Relaxed structures from a DFT study of these cases:
- 1,2,4-triazole adsorbed on amorphous Si3N4 with 4.3 NH2 and 4.3 NH per nm²
- the reaction triazole → C2H2N3* + H* (by N-H scission, opening one of the surface's Si-N bonds; triazole = 1,2,4-triazole) on amorphous Si3N4 with 4.3 NH2 and 4.3 NH per nm²
- the reaction NH2* + triazole → C2H2N3* + NH3 (triazole = 1,2,4-triazole) on amorphous Si3N4 with 4.3 NH2 and 4.3 NH per nm²

They can include metastable forms and reference structures, such as a clean host or a free molecule. Learned potentials proposed many of the starting structures, and made any amorphous part.

A slab (H28N46Si31), relaxed in r2SCAN+rVV10 with the first 39 atoms held:
105
Lattice="10.7284 0 0 0.5929 10.8538 0 0 0 27.5" pbc="T T F"
H 2.188 4.547 6
H 5.754 2.33 6.18
H 10.494 4.26 6.169
H 3.997 7.335 6.398
H 6.981 8.052 6.418
H 3.483 2.948 6.589
H 6.258 10.457 6.727
H 5.228 4.858 6.786
Si 1.007 4.578 6.898
H 1.956 8.568 7.009
H 10.335 1.802 7.178
N 3.734 6.919 7.282
Si 5.192 1.868 7.478
N 3.711 2.662 7.536
N 8.811 6.255 7.483
H 2.967 10.382 7.474
N 5.474 0.144 7.553
H 8.732 0.884 7.606
H 11.187 8.916 7.608
N 0.959 6.191 7.706
Si 7.428 7.49 7.714
N 8.138 0.096 7.828
Si 4.791 5.75 7.882
Si 2.231 7.385 7.867
N 10.335 8.554 8.019
N 1.193 3.546 8.276
Si 10.277 6.88 8.401
N 3.258 10.443 8.433
Si 10.619 2.415 8.501
N 6.178 6.616 8.522
Si 6.696 0.455 8.708
N 6.376 2.136 8.84
Si 2.89 3.427 8.774
Si 9.291 9.658 8.783
Si 8.696 4.95 8.914
N 7.897 8.588 8.904
N 9.094 3.269 8.985
N 3.942 4.813 9.137
N 2.371 7.853 9.543
Si 2.262 0.795 9.617
N 0.541 1.137 9.56
Si 3.485 9.262 9.629
Si 7.499 3.027 9.839
N 9.796 5.97 9.783
N 7.277 4.74 9.897
N 3.079 2.261 9.998
N 4.979 8.625 9.997
Si 6.638 8.918 10.039
Si 6.423 6.198 10.214
N 7.103 10.531 10.345
N 9.649 10.522 10.317
Si 3.922 5.09 10.826
N 3.427 10.559 10.808
Si 10.532 0.269 10.904
Si 1.964 7.062 11.103
N 7.033 7.589 11.098
N 5.012 6.281 11.248
N 2.298 5.337 11.285
Si 10.029 5.746 11.438
N 7.795 2.452 11.458
Si 8.427 10.339 11.509
Si 3.654 2.448 11.624
N 4.64 3.788 11.598
Si 4.702 7.943 11.612
N 0.963 9.675 11.61
N 10.51 4.11 11.78
N 11.109 7.046 11.76
N 3.035 7.985 12.143
N 4.74 1.268 12.248
N 10.503 1.356 12.275
Si 9.449 2.758 12.269
Si 4.377 10.703 12.267
Si 1.426 4.236 12.367
Si 10.636 8.571 12.422
N 8.958 8.86 12.372
Si 6.455 1.771 12.543
H 5.109 4.004 12.473
N 8.735 6.031 12.52
Si 7.915 7.511 12.541
N 2.219 2.703 12.577
N 5.264 9.275 12.583
Si 2.143 9.357 12.835
N 7.389 0.386 12.9
H 8.514 5.302 13.186
Si 1.302 1.392 13.274
N 2.943 10.81 13.319
H 5.755 9.115 13.456
H 7.863 10.669 13.725
N 6.217 2.89 13.82
N 9.074 3.22 13.909
N 0.86 8.799 13.875
N 1.289 4.831 13.998
N 7.025 7.627 14.032
H 1.008 5.801 14.076
H 7.025 3.36 14.204
H 6.378 6.873 14.229
H 9.846 3.759 14.294
H 8.879 2.441 14.529
H 5.488 2.701 14.49
H 2.106 4.675 14.575
H 0.973 8.114 14.608
H 7.613 7.758 14.844
N 1.014 1.693 14.931
H 0.519 2.512 15.24
H 0.811 0.889 15.506

A slab (C2H28N48Si31), relaxed in r2SCAN+rVV10 with the first 39 atoms held:
109
Lattice="10.7284 0 0 0.5929 10.8538 0 0 0 27.5" pbc="T T F"
H 2.188 4.547 6
H 5.754 2.33 6.18
H 10.494 4.26 6.169
H 3.997 7.335 6.398
H 6.981 8.052 6.418
H 3.483 2.948 6.589
H 6.258 10.457 6.727
H 5.228 4.858 6.786
Si 1.007 4.578 6.898
H 1.956 8.568 7.009
H 10.335 1.802 7.178
N 3.734 6.919 7.282
Si 5.192 1.868 7.478
N 3.711 2.662 7.536
N 8.811 6.255 7.483
H 2.967 10.382 7.474
N 5.474 0.144 7.553
H 8.732 0.884 7.606
H 11.187 8.916 7.608
N 0.959 6.191 7.706
Si 7.428 7.49 7.714
N 8.138 0.096 7.828
Si 4.791 5.75 7.882
Si 2.231 7.385 7.867
N 10.335 8.554 8.019
N 1.193 3.546 8.276
Si 10.277 6.88 8.401
N 3.258 10.443 8.433
Si 10.619 2.415 8.501
N 6.178 6.616 8.522
Si 6.696 0.455 8.708
N 6.376 2.136 8.84
Si 2.89 3.427 8.774
Si 9.291 9.658 8.783
Si 8.696 4.95 8.914
N 7.897 8.588 8.904
N 9.094 3.269 8.985
N 3.942 4.813 9.137
N 2.371 7.853 9.543
Si 2.263 0.795 9.617
N 0.539 1.136 9.564
Si 3.487 9.26 9.628
Si 7.5 3.028 9.84
N 9.798 5.967 9.783
N 7.273 4.738 9.89
N 3.071 2.265 10.006
N 4.98 8.626 10
Si 6.639 8.915 10.04
Si 6.425 6.198 10.215
N 7.1 10.53 10.345
N 9.641 10.52 10.317
Si 3.918 5.096 10.824
N 3.432 10.559 10.805
Si 10.524 0.259 10.894
Si 1.963 7.065 11.099
N 7.037 7.588 11.097
N 5.013 6.282 11.245
N 2.292 5.344 11.268
Si 10.036 5.74 11.439
N 7.799 2.459 11.462
Si 8.42 10.337 11.513
Si 3.654 2.451 11.631
N 4.627 3.796 11.607
Si 4.704 7.941 11.615
N 0.965 9.673 11.602
N 10.531 4.105 11.781
N 11.109 7.049 11.757
N 3.035 7.987 12.142
N 4.744 1.271 12.245
N 10.485 1.345 12.28
Si 9.445 2.782 12.277
Si 4.388 10.704 12.258
Si 1.446 4.268 12.393
Si 10.633 8.569 12.419
N 8.955 8.861 12.375
Si 6.459 1.781 12.549
H 5.092 4.016 12.483
N 8.721 6.014 12.497
Si 7.919 7.502 12.543
N 2.214 2.701 12.596
N 5.267 9.275 12.586
Si 2.144 9.357 12.832
N 7.39 0.392 12.904
Si 1.292 1.377 13.183
H 8.593 5.329 13.233
N 2.943 10.825 13.303
H 5.738 9.102 13.468
H 7.838 10.67 13.721
N 6.211 2.896 13.82
N 9.071 3.264 13.904
N 0.856 8.816 13.868
N 1.405 4.928 13.973
N 7.039 7.616 14.035
H 1.456 5.925 14.106
H 6.986 3.431 14.183
H 9.866 3.735 14.331
H 6.46 6.823 14.283
H 8.761 2.535 14.535
H 5.467 2.736 14.482
H 1.826 4.399 14.726
H 0.937 8.185 14.651
H 7.609 7.857 14.836
N 0.8 1.651 14.873
H 9.909 0.288 15.106
C 10.581 0.991 15.576
N 1.521 2.42 15.746
N 10.624 1.305 16.856
C 0.933 2.182 16.903
H 1.262 2.66 17.813
